Relaxed structures from a DFT study of an O vacancy near the interface of SiO2 on Si3N4

They can include metastable forms and reference structures, such as a clean host or a free molecule. Learned potentials proposed many of the starting structures, and made any amorphous part.

A periodic cell (H11N81O74Si97, charge +1, net moment 1 μB), relaxed in r2SCAN:
263
Lattice="11.3 0 0 0 11.3 0 0.0291 0.0511 25.4063" pbc="T T T"
O 6.253 10.155 0.158
N 1.73 6.474 0.343
Si 6.812 8.631 0.254
Si 3.157 9.758 0.348
O 10.394 10.583 0.312
O 8.824 5.988 0.425
N 10.655 7.852 0.414
Si 9.548 2.276 0.729
N 4.126 8.399 0.838
O 4.846 5.978 0.897
N 1.604 9.283 0.866
Si 1.033 2.041 0.986
O 10.984 2.999 0.987
N 3.718 11.171 1.107
Si 5.958 4.844 1.217
N 8.219 3.118 1.32
Si 3.368 3.813 1.312
Si 5.454 10.934 1.298
Si 9.926 6.634 1.43
N 6.185 1.076 1.62
O 2.466 2.499 1.566
N 4.962 3.533 1.796
N 6.583 7.98 1.841
N 9.175 0.875 1.853
Si 10.532 11.131 1.876
N 11.118 5.516 1.989
Si 1.443 6.132 1.964
Si 7.693 1.614 2.101
N 0.598 0.886 2.157
N 2.605 4.936 2.326
Si 4.984 8.436 2.398
N 7.011 5.301 2.507
Si 1.236 9.198 2.575
Si 5.436 2.17 2.756
Si 7.956 3.906 2.839
N 10.915 9.776 2.842
N 5.157 10.076 2.814
N 9.097 7.127 2.924
Si 3.699 11.03 2.9
Si 7.345 6.95 2.987
H 10.201 9.07 2.992
N 1.418 7.546 3.068
N 6.992 2.56 3.442
Si 10.919 4.605 3.442
H 3.59 6.893 3.492
N 2.324 10.183 3.504
N 4.233 1.269 3.643
N 0.821 3.417 3.734
N 9.431 3.845 3.744
N 4.369 7.498 3.707
Si 0.656 1.685 3.8
Si 2.319 4.243 3.864
H 9.669 1.829 4.088
N 10.423 1.256 4.434
N 11.127 5.985 4.632
Si 9.625 6.716 4.555
N 6.798 7.407 4.611
N 2.39 5.679 4.727
Si 1.304 6.92 4.727
N 1.899 1.136 4.893
N 3.377 3.523 5
Si 3.46 1.861 5.117
N 8.403 5.554 5.136
Si 1.851 10.709 5.099
H 7.39 2.45 5.229
Si 5.213 7.217 5.179
Si 9.002 4.018 5.474
N 0.293 10.39 5.68
Si 10.259 0.302 5.786
Si 7.761 6.851 5.947
N 9.252 7.77 5.873
N 8.057 2.692 5.974
Si 3.278 4.992 5.961
N 4.841 5.665 6.023
N 1.817 7.7 6.216
N 3.05 10.141 6.224
N 8.903 10.67 6.285
H 10.837 4.989 6.381
H 5.543 10.676 6.38
N 5.037 8.281 6.572
N 4.15 1.525 6.671
N 10.154 4.296 6.666
Si 3.323 8.524 6.801
Si 9.283 9.077 6.918
Si 4.274 11.121 6.947
N 10.724 0.853 7.315
N 2.249 5.169 7.371
Si 5.769 5.267 7.437
N 6.976 6.554 7.417
Si 0.34 10.636 7.386
Si 7.458 2.482 7.564
N 6.05 3.539 7.641
Si 1.799 6.791 7.746
N 7.681 9.159 7.768
Si 7.972 10.895 7.756
N 6.784 0.861 7.913
Si 6.308 8.14 7.867
N 10.749 9.286 7.977
Si 4.663 2.54 8.066
N 1.619 0.201 8.154
N 0.57 3.153 8.284
Si 10.238 3.792 8.26
N 3.139 7.686 8.328
Si 0.519 1.489 8.42
N 8.911 2.714 8.531
Si 1.946 4.057 8.63
N 4.215 10.831 8.679
N 3.253 3.075 8.857
N 4.873 5.537 8.852
N 0.57 6.948 8.964
Si 5.657 0.36 9.228
N 8.868 11.181 9.196
Si 0.243 8.608 9.322
Si 4.277 7.016 9.441
Si 2.6 10.964 9.431
N 5.594 8.149 9.473
Si 9.398 1.473 9.62
N 10.219 4.843 9.615
H 5.248 4.98 9.613
N 5.096 1.853 9.688
N 1.708 9.547 9.885
N 11.088 1.268 9.998
H 9.35 4.869 10.13
N 1.711 4.818 10.174
Si 0.246 5.727 10.221
N 6.458 10.649 10.309
Si 3.576 2.298 10.392
N 2.426 0.995 10.672
Si 8.047 11.175 10.683
Si 5.861 9.137 10.849
N 10.925 8.695 10.918
N 8.439 1.571 11.027
N 3.862 6.501 11.041
H 8.816 7.059 11.059
Si 2.937 5.024 11.349
Si 0.676 0.861 11.39
Si 1.201 9.214 11.487
N 3.749 3.504 11.654
Si 9.999 7.544 11.781
N 11.18 6.246 11.86
O 7.037 8.713 11.929
N 4.467 9.19 11.929
N 8.727 10.716 12.217
Si 3.785 7.64 12.325
N 0.995 10.68 12.309
N 2.056 8.004 12.419
Si 9.118 1.121 12.512
N 10.795 1.56 12.644
O 5.761 4.769 12.848
O 2.246 5.396 12.792
Si 1.172 6.605 12.946
Si 7.463 9.906 12.992
Si 4.695 3.547 13.123
N 6.127 11.043 13.054
N 9.674 8.181 13.335
Si 4.628 10.258 13.328
O 5.575 2.256 13.464
H 10.209 9.032 13.486
O 3.301 11.177 13.572
N 4.724 7.039 13.742
O 8.149 1.557 13.762
Si 1.74 10.758 13.836
O 1.428 2.877 13.945
Si 6.094 5.964 13.886
O 7.543 6.754 13.933
Si 6.583 1.126 13.957
Si 0.183 1.868 14.152
O 3.79 3.725 14.492
O 0.88 6.885 14.537
Si 8.491 7.961 14.539
O 0.88 0.501 14.711
O 1.642 9.414 14.696
N 7.622 9.441 14.65
N 4.883 9.536 14.904
Si 2.411 3.252 15.182
Si 4.595 7.897 15.237
O 10.512 2.427 15.321
O 6.249 5.136 15.298
O 6.408 0.541 15.481
Si 1.625 8.007 15.456
Si 6.332 10.188 15.603
O 3.134 7.575 15.846
O 1.657 4.443 16.01
O 9.227 7.792 15.973
O 2.524 1.937 16.185
O 5.739 7.39 16.312
Si 6.45 5.96 16.669
O 10.676 5.809 16.813
Si 10.505 2.208 16.928
O 0.93 8.251 16.899
Si 0.586 4.805 17.164
Si 9.435 6.774 17.203
O 6.256 9.929 17.209
O 0.204 1.018 17.325
Si 1.812 0.958 17.31
O 7.969 6.045 17.262
O 9.011 1.886 17.38
O 2.066 10.633 17.38
O 11.119 3.495 17.701
O 5.604 5.178 17.777
Si 1.292 9.36 18.026
O 1.525 5.431 18.348
O 4.736 2.844 18.397
O 7.079 0.629 18.636
O 9.808 7.463 18.639
Si 5.997 10.752 18.573
O 4.567 0.193 18.741
O 2.402 1.565 18.698
Si 8.096 1.854 18.695
O 11.168 9.719 18.716
O 7.311 3.269 18.751
Si 5.857 3.945 18.762
Si 3.95 1.631 19.128
O 2.285 8.66 19.171
Si 10.08 8.808 19.522
O 8.63 9.468 19.774
O 6.1 9.732 19.842
Si 1.98 5.422 19.856
O 8.999 1.615 20.006
O 5.683 4.641 20.214
O 3.534 6.316 20.198
O 2.144 3.958 20.424
Si 2.469 7.756 20.474
O 1.257 6.656 20.635
O 4.011 2.046 20.703
Si 7.394 9.669 20.817
O 10.721 8.72 21.026
Si 4.783 5.524 21.178
Si 8.847 0.847 21.428
Si 3.157 3.174 21.468
O 7.594 11.122 21.512
O 10.197 11.294 21.649
O 2.971 8.517 21.773
O 5.575 6.636 21.961
O 7.283 8.538 21.967
O 4.003 4.435 22.08
Si 10.854 9.914 22.147
O 1.132 10.269 22.36
O 8.623 2.012 22.523
O 2.315 2.451 22.586
Si 9.499 3.388 22.664
O 11.043 2.911 22.798
Si 6.716 7.338 22.91
Si 2.195 9.255 23.023
O 7.892 6.282 23.283
Si 1.157 3.042 23.542
O 10.143 9.385 23.485
O 1.393 4.687 23.667
O 1.286 8.154 23.786
O 9.072 4.133 24.043
O 3.623 6.552 24.016
O 3.213 9.886 24.096
N 6.033 7.774 24.415
Si 8.119 5.315 24.591
Si 2.472 5.511 24.577
H 9.533 1.759 24.795
O 1.262 2 24.782
O 6.695 4.777 25.14
Si 9.895 9.25 25.077
O 3.285 4.241 25.165
Si 4.616 7.181 25.181
O 8.366 8.865 25.26
Si 1.016 7.995 25.383

A periodic cell (H11N81O74Si97, charge +1, net moment 1 μB), relaxed in r2SCAN:
263
Lattice="11.3 0 0 0 11.3 0 0.0291 0.0511 25.4063" pbc="T T T"
O 6.291 10.17 0.137
Si 6.835 8.637 0.244
N 1.76 6.472 0.331
Si 3.176 9.77 0.299
O 10.415 10.601 0.286
N 10.695 7.856 0.412
O 8.928 5.9 0.477
N 4.16 8.419 0.803
Si 9.673 2.361 0.947
O 11.123 3.015 0.9
O 4.863 5.994 0.881
N 1.633 9.287 0.852
Si 1.172 2 0.98
N 3.74 11.183 1.081
Si 5.989 4.886 1.212
N 8.287 3.162 1.325
Si 3.425 3.841 1.303
Si 5.474 10.941 1.266
Si 9.983 6.648 1.448
N 6.223 1.087 1.591
O 2.556 2.507 1.606
N 9.244 0.918 1.823
N 5.017 3.555 1.783
N 6.602 7.992 1.836
Si 10.598 11.12 1.847
N 11.165 5.52 2.012
Si 1.487 6.14 1.954
N 0.634 0.902 2.148
Si 7.716 1.637 2.074
N 2.646 4.944 2.318
Si 5.001 8.447 2.374
N 7.035 5.329 2.512
Si 1.28 9.197 2.557
Si 5.464 2.182 2.738
N 10.951 9.781 2.824
N 5.184 10.09 2.787
Si 7.978 3.951 2.865
N 9.13 7.152 2.926
Si 3.728 11.039 2.88
Si 7.372 6.984 2.988
H 10.234 9.077 2.971
N 1.449 7.552 3.062
N 7.034 2.571 3.412
Si 10.957 4.638 3.476
H 3.607 6.914 3.481
N 2.352 10.197 3.488
N 4.272 1.278 3.63
N 0.846 3.428 3.732
N 9.464 3.858 3.746
N 4.388 7.516 3.692
Si 0.684 1.699 3.813
Si 2.353 4.249 3.852
H 9.713 1.906 4.144
N 10.439 1.259 4.412
N 11.145 6.008 4.648
Si 9.643 6.739 4.561
N 6.814 7.427 4.606
N 2.406 5.684 4.715
Si 1.331 6.934 4.724
N 1.932 1.143 4.878
N 3.407 3.532 4.988
Si 3.494 1.87 5.109
N 8.413 5.568 5.117
Si 1.873 10.714 5.089
H 7.404 2.459 5.229
Si 5.225 7.234 5.17
Si 9.013 4.039 5.485
N 0.309 10.403 5.659
Si 10.269 0.306 5.774
Si 7.771 6.862 5.943
N 9.261 7.779 5.876
N 8.068 2.708 5.968
Si 3.293 5.002 5.957
N 4.856 5.677 6.011
N 1.834 7.711 6.207
N 3.062 10.148 6.215
N 8.908 10.68 6.27
H 10.826 5.035 6.406
H 5.548 10.684 6.379
N 5.047 8.291 6.564
N 4.164 1.534 6.665
N 10.154 4.326 6.676
Si 3.336 8.532 6.801
Si 9.288 9.091 6.917
Si 4.281 11.13 6.947
N 10.735 0.863 7.295
N 2.257 5.175 7.358
Si 5.777 5.276 7.432
N 6.986 6.561 7.409
Si 0.351 10.645 7.372
Si 7.462 2.49 7.562
N 6.055 3.548 7.632
Si 1.805 6.798 7.741
Si 7.973 10.906 7.748
N 7.685 9.168 7.754
N 6.786 0.872 7.903
Si 6.315 8.147 7.866
N 10.756 9.297 7.957
N 1.625 0.211 8.141
Si 4.667 2.551 8.07
N 0.573 3.161 8.271
Si 10.242 3.8 8.265
N 3.146 7.692 8.32
Si 0.522 1.496 8.414
N 8.918 2.717 8.518
Si 1.947 4.066 8.623
N 4.213 10.84 8.674
N 4.879 5.544 8.842
N 3.253 3.084 8.852
N 0.565 6.955 8.942
Si 5.656 0.369 9.225
N 8.872 11.183 9.184
Si 0.238 8.614 9.31
Si 4.281 7.02 9.44
Si 2.594 10.97 9.43
N 5.597 8.153 9.464
Si 9.397 1.475 9.613
N 10.213 4.855 9.61
H 5.245 4.982 9.604
N 5.094 1.862 9.685
N 1.698 9.551 9.869
N 11.085 1.275 9.984
H 9.36 4.851 10.149
N 1.707 4.833 10.157
Si 0.242 5.741 10.212
N 6.46 10.65 10.289
Si 3.568 2.303 10.394
N 2.418 1 10.661
Si 8.045 11.178 10.674
Si 5.852 9.145 10.844
N 10.909 8.698 10.899
N 8.429 1.578 11.006
N 3.857 6.505 11.031
H 8.801 7.061 11.044
Si 2.928 5.029 11.343
Si 0.656 0.867 11.391
Si 1.185 9.218 11.474
N 3.716 3.501 11.659
N 11.167 6.255 11.843
Si 9.98 7.55 11.773
O 7.029 8.728 11.918
N 4.452 9.198 11.908
N 8.71 10.731 12.212
Si 3.77 7.649 12.316
N 0.972 10.683 12.29
N 2.039 8.007 12.398
Si 9.094 1.139 12.503
N 10.775 1.571 12.631
O 2.231 5.403 12.776
O 5.694 4.769 12.863
Si 1.157 6.61 12.937
Si 7.441 9.923 12.986
N 6.102 11.06 13.03
Si 4.629 3.551 13.161
N 9.642 8.177 13.326
Si 4.607 10.267 13.315
O 5.513 2.26 13.489
H 10.2 9.007 13.508
O 3.271 11.17 13.548
O 8.105 1.587 13.728
N 4.691 7.057 13.731
Si 1.712 10.752 13.825
Si 6.547 1.14 13.948
Si 6.05 5.971 13.888
O 7.5 6.758 13.908
O 1.328 2.937 14.022
Si 0.131 1.864 14.163
O 3.71 3.728 14.516
O 0.853 6.879 14.518
Si 8.446 7.96 14.526
N 7.59 9.451 14.635
O 0.859 0.504 14.684
O 1.589 9.405 14.673
N 4.858 9.551 14.889
Si 4.556 7.914 15.23
O 10.394 2.32 15.314
Si 2.345 3.254 15.255
O 6.198 5.152 15.297
O 6.392 0.546 15.466
Si 1.581 8.003 15.453
Si 6.306 10.197 15.6
O 3.096 7.59 15.823
O 9.155 7.804 15.969
O 1.612 4.415 16.146
O 2.489 1.89 16.179
O 5.688 7.404 16.305
O 10.513 5.727 16.665
Si 6.372 5.965 16.683
Si 10.425 2.107 16.924
O 0.885 8.225 16.888
Si 0.414 4.776 17.188
Si 9.363 6.745 17.166
O 6.223 9.946 17.201
Si 1.785 0.898 17.308
O 0.178 0.962 17.305
O 7.882 6.067 17.277
O 8.969 1.695 17.425
O 2.05 10.576 17.387
O 10.947 3.437 17.669
O 5.526 5.161 17.765
Si 1.327 9.273 18.06
O 4.733 2.783 18.323
O 1.083 5.485 18.472
O 7.284 3.254 18.637
O 9.802 7.402 18.603
Si 5.936 10.724 18.589
O 7.013 0.6 18.729
O 2.362 1.532 18.683
Si 8.027 1.826 18.712
Si 5.814 3.917 18.731
O 4.51 0.159 18.772
O 11.201 9.645 18.762
Si 3.912 1.626 19.101
O 2.334 8.543 19.131
Si 10.073 8.737 19.5
O 8.617 9.413 19.72
O 6.066 9.658 19.816
O 8.876 1.68 20.091
Si 1.004 5.206 20.072
O 5.701 4.553 20.205
O 4.055 6.686 20.224
O 1.968 3.916 20.338
Si 2.733 7.623 20.415
O 3.962 2.119 20.645
O 1.541 6.576 20.778
Si 7.374 9.582 20.76
O 10.645 8.625 21.035
Si 4.846 5.57 21.113
Si 3.065 3.273 21.337
Si 8.805 0.752 21.404
O 7.568 11.025 21.49
O 10.176 11.229 21.581
O 3.009 8.567 21.716
O 3.874 4.551 21.938
O 7.282 8.455 21.914
O 5.813 6.308 22.144
Si 10.839 9.847 22.102
O 1.097 10.238 22.336
O 2.348 2.487 22.534
O 8.6 1.792 22.656
Si 6.813 7.276 22.926
Si 2.213 9.235 22.942
O 11.059 2.753 22.99
O 8.102 6.396 23.396
Si 9.563 2.716 23.495
O 10.126 9.384 23.477
Si 1.263 2.995 23.571
O 1.38 4.643 23.72
O 1.311 8.147 23.764
O 9.025 4.104 23.981
O 3.646 6.555 24.001
O 3.196 9.895 24.06
N 6.087 7.767 24.41
Si 8.187 5.338 24.615
Si 2.498 5.51 24.551
H 9.599 1.846 24.836
O 1.427 1.926 24.796
Si 4.648 7.193 25.143
Si 9.924 9.24 25.064
O 3.317 4.241 25.154
O 6.755 4.811 25.154
O 8.407 8.87 25.332
Si 1.056 7.995 25.353

A periodic cell (H11N81O74Si97, charge +2), relaxed in r2SCAN:
263
Lattice="11.3 0 0 0 11.3 0 0.0291 0.0511 25.4063" pbc="T T T"
O 6.285 10.159 0.148
Si 6.807 8.618 0.23
O 8.991 5.773 0.268
N 1.75 6.501 0.35
Si 3.164 9.762 0.329
O 10.293 10.624 0.308
N 10.658 7.844 0.405
O 4.868 5.961 0.837
N 4.143 8.402 0.805
N 1.601 9.3 0.855
Si 1.061 2.047 0.962
Si 9.595 2.334 1.037
O 11.019 3.048 1.037
N 3.731 11.171 1.092
Si 5.968 4.829 1.188
Si 3.375 3.825 1.278
Si 5.464 10.926 1.288
N 8.217 3.15 1.393
Si 9.938 6.564 1.367
O 2.496 2.487 1.513
N 6.192 1.074 1.63
N 4.965 3.527 1.765
N 6.576 7.978 1.816
N 9.186 0.902 1.94
Si 10.542 11.124 1.899
N 11.145 5.505 1.989
Si 1.461 6.138 1.966
N 0.596 0.893 2.123
Si 7.663 1.625 2.163
N 2.618 4.929 2.311
Si 4.983 8.432 2.383
N 7 5.313 2.479
Si 1.253 9.193 2.57
Si 5.41 2.178 2.753
N 10.918 9.758 2.821
N 5.161 10.072 2.8
Si 7.929 3.947 2.919
N 9.091 7.088 2.853
Si 3.704 11.029 2.89
Si 7.336 6.958 2.964
H 10.207 9.047 2.962
N 1.43 7.547 3.067
N 6.957 2.58 3.471
Si 10.936 4.611 3.458
H 3.585 6.896 3.486
N 2.324 10.192 3.491
N 4.225 1.268 3.631
N 0.837 3.414 3.727
N 4.37 7.495 3.69
Si 0.675 1.689 3.815
N 9.447 3.831 3.757
Si 2.338 4.242 3.855
H 9.71 1.887 4.152
N 10.441 1.248 4.426
Si 9.618 6.718 4.51
N 11.124 5.992 4.62
N 6.797 7.413 4.583
N 2.39 5.676 4.717
Si 1.309 6.922 4.732
N 1.912 1.132 4.888
N 3.392 3.523 4.989
Si 3.471 1.861 5.121
N 8.386 5.549 5.082
Si 1.86 10.703 5.103
Si 5.214 7.219 5.169
H 7.41 2.451 5.25
Si 9.012 4.037 5.502
N 0.3 10.385 5.669
Si 10.267 0.294 5.784
N 9.25 7.77 5.829
Si 7.761 6.851 5.919
N 8.084 2.695 5.984
Si 3.282 4.995 5.959
N 4.847 5.664 6.007
N 1.822 7.698 6.213
N 3.061 10.136 6.214
N 8.908 10.665 6.27
H 5.55 10.674 6.374
H 10.771 5.104 6.452
N 5.043 8.278 6.561
N 4.159 1.522 6.665
N 10.114 4.379 6.715
Si 3.332 8.521 6.803
Si 9.288 9.069 6.899
Si 4.283 11.117 6.946
N 10.729 0.849 7.307
N 2.254 5.168 7.363
Si 5.776 5.263 7.426
N 6.986 6.55 7.39
Si 0.344 10.63 7.384
Si 7.467 2.479 7.573
N 6.056 3.536 7.628
N 7.692 9.15 7.749
Si 1.803 6.789 7.751
Si 7.982 10.889 7.753
N 6.793 0.857 7.906
Si 6.318 8.134 7.862
N 10.752 9.274 7.96
N 1.622 0.202 8.143
Si 4.668 2.541 8.065
N 0.566 3.158 8.266
Si 10.235 3.802 8.288
N 3.146 7.684 8.324
Si 0.521 1.491 8.415
N 8.919 2.71 8.534
Si 1.946 4.056 8.626
N 4.217 10.829 8.673
N 3.254 3.073 8.848
N 4.883 5.537 8.841
N 0.568 6.943 8.959
Si 5.662 0.357 9.226
N 8.877 11.171 9.192
Si 0.238 8.604 9.32
Si 4.287 7.014 9.441
Si 2.599 10.964 9.428
N 5.605 8.145 9.466
Si 9.402 1.465 9.623
N 10.219 4.842 9.644
H 5.255 4.977 9.601
N 5.1 1.852 9.679
N 1.702 9.547 9.876
N 11.092 1.27 9.99
N 1.716 4.82 10.168
H 9.373 4.825 10.196
Si 0.25 5.729 10.231
N 6.464 10.642 10.299
Si 3.579 2.3 10.388
N 2.428 0.998 10.663
Si 8.052 11.165 10.682
Si 5.863 9.134 10.849
N 10.921 8.693 10.915
N 8.437 1.563 11.021
N 3.869 6.502 11.037
H 8.812 7.055 11.071
Si 2.942 5.026 11.346
Si 0.673 0.864 11.388
Si 1.198 9.216 11.483
N 3.757 3.508 11.645
Si 9.994 7.546 11.79
N 11.181 6.25 11.864
O 7.036 8.714 11.932
N 4.466 9.192 11.924
N 8.723 10.713 12.218
Si 3.787 7.642 12.325
N 0.992 10.685 12.301
N 2.057 8.006 12.412
Si 9.111 1.119 12.511
N 10.788 1.56 12.636
O 2.249 5.4 12.786
O 5.764 4.777 12.86
Si 1.174 6.609 12.946
Si 7.454 9.911 12.996
N 6.121 11.049 13.048
Si 4.697 3.554 13.121
N 9.668 8.183 13.345
Si 4.623 10.264 13.325
O 5.571 2.262 13.466
H 10.21 9.028 13.501
O 3.296 11.184 13.563
N 4.716 7.045 13.749
O 8.144 1.558 13.759
Si 1.735 10.77 13.83
O 1.416 2.885 13.92
Si 6.087 5.971 13.903
Si 6.577 1.13 13.956
O 7.534 6.762 13.951
Si 0.172 1.878 14.144
O 3.781 3.741 14.479
O 0.872 6.893 14.533
Si 8.479 7.973 14.548
O 0.877 0.515 14.707
O 1.63 9.422 14.681
N 7.607 9.453 14.655
N 4.872 9.545 14.905
Si 2.393 3.28 15.155
Si 4.58 7.907 15.243
O 10.5 2.441 15.312
O 6.235 5.15 15.321
Si 1.613 8.02 15.447
O 6.399 0.549 15.482
Si 6.316 10.199 15.612
O 3.117 7.589 15.849
O 1.627 4.479 15.959
O 9.199 7.828 15.993
O 2.502 1.979 16.176
O 5.71 7.401 16.334
Si 6.426 5.974 16.695
O 10.627 5.831 16.798
Si 10.496 2.24 16.922
O 0.91 8.275 16.885
Si 0.562 4.848 17.113
Si 9.406 6.808 17.216
O 6.223 9.951 17.224
O 0.183 1.04 17.317
Si 1.792 0.984 17.28
O 7.939 6.083 17.3
O 2.059 10.661 17.327
O 9.006 1.928 17.402
O 11.13 3.528 17.68
O 5.585 5.178 17.803
Si 1.29 9.398 17.989
O 1.511 5.537 18.259
O 4.717 2.822 18.435
Si 5.981 10.76 18.598
O 7.065 0.64 18.652
O 2.373 1.559 18.685
Si 8.076 1.871 18.703
O 9.805 7.506 18.651
O 11.174 9.763 18.698
O 4.55 0.188 18.822
O 7.287 3.281 18.788
Si 5.824 3.939 18.784
O 2.299 8.723 19.139
Si 3.904 1.625 19.16
Si 10.082 8.867 19.506
Si 1.949 5.507 19.767
O 8.635 9.529 19.77
O 6.106 9.733 19.869
O 8.973 1.625 20.027
O 5.608 4.608 20.245
O 3.512 6.366 20.177
O 2.083 4.026 20.291
Si 2.46 7.815 20.438
O 1.229 6.731 20.568
O 3.873 2.062 20.737
Si 7.405 9.658 20.83
O 10.709 8.854 21.027
Si 4.708 5.519 21.179
Si 2.986 3.224 21.405
Si 8.783 0.912 21.455
O 7.601 11.104 21.566
O 10.163 0.151 21.842
O 2.937 8.571 21.751
O 7.328 8.469 21.943
O 5.556 6.59 21.972
O 3.848 4.462 22.061
Si 10.837 10.011 22.173
O 1.97 2.562 22.428
O 1.114 10.343 22.407
O 8.428 2.138 22.484
Si 6.746 7.26 22.88
Si 2.178 9.291 23.012
O 10.748 3.243 23.052
O 7.892 6.128 23.226
Si 9.214 3.084 23.521
Si 0.995 3.186 23.54
O 10.135 9.423 23.499
O 1.35 4.791 23.671
O 1.28 8.179 23.778
O 3.622 6.581 23.99
O 3.213 9.904 24.084
N 6.071 7.742 24.383
Si 8.152 5.104 24.495
H 9.652 0.955 24.631
Si 2.476 5.553 24.566
O 1.176 2.088 24.74
O 9.399 1.889 24.806
O 3.263 4.256 25.132
O 6.716 4.684 25.123
Si 4.636 7.185 25.143
Si 9.885 9.226 25.078
O 8.37 8.802 25.258
Si 1.023 8.006 25.373
